Relaxed crystal structures

CuCoF6 (R-3), relaxed in HSE06:
{"group": "R-3", "cell": {"a": 4.84, "c": 12.89}, "sites": [["Cu", "3a", 0, 0, 0], ["Co", "3b", 0, 0, 0.5], ["F", "18f", 0.0048, 0.376, 0.2492]]}

CuCoF6 (C2), relaxed in r2SCAN+U:
{"group": "C2", "cell": {"a": 4.678, "b": 8.241, "c": 4.488, "beta": 90.2}, "sites": [["Co", "2a", 0, 0.3333, 0], ["Cu", "2b", 0, 0.6632, 0.5], ["F", "4c", 0.3467, -0.0014, 0.2559], ["F", "4c", 0.8222, 0.1711, 0.2504], ["F", "4c", 0.8204, 0.8216, 0.2499]]}

AgCoF6 (P-1), relaxed in r2SCAN+U:
{"group": "P-1", "cell": {"a": 5.028, "b": 5.054, "c": 5.462, "alpha": 63.02, "beta": 62.75, "gamma": 60.68}, "sites": [["Ag", "1a", 0, 0, 0], ["Co", "1h", 0.5, 0.5, 0.5], ["F", "2i", 0.1237, 0.7367, 0.7402], ["F", "2i", 0.267, 0.6081, 0.2582], ["F", "2i", 0.3975, 0.1307, 0.7354]]}

CuCoF6 (C2/m), relaxed in r2SCAN+U:
{"group": "I2/m", "cell": {"a": 5.015, "b": 5.361, "c": 7.22, "beta": 89.59}, "sites": [["Co", "2a", 0, 0, 0], ["Cu", "2c", 0, 0, 0.5], ["F", "4i", 0.1195, 0, 0.2524], ["F", "8j", 0.2484, 0.2517, 0.9422]]}

CuCoF6 (C2/c), relaxed in r2SCAN+U:
{"group": "C2/c", "cell": {"a": 4.733, "b": 8.34, "c": 8.932, "beta": 89.98}, "sites": [["Cu", "4a", 0, 0, 0], ["Co", "4e", 0, 0.3305, 0.25], ["F", "8f", 0.1426, 0.1672, 0.1205], ["F", "8f", 0.1796, 0.4893, 0.1244], ["F", "8f", 0.1846, 0.8467, 0.1238]]}
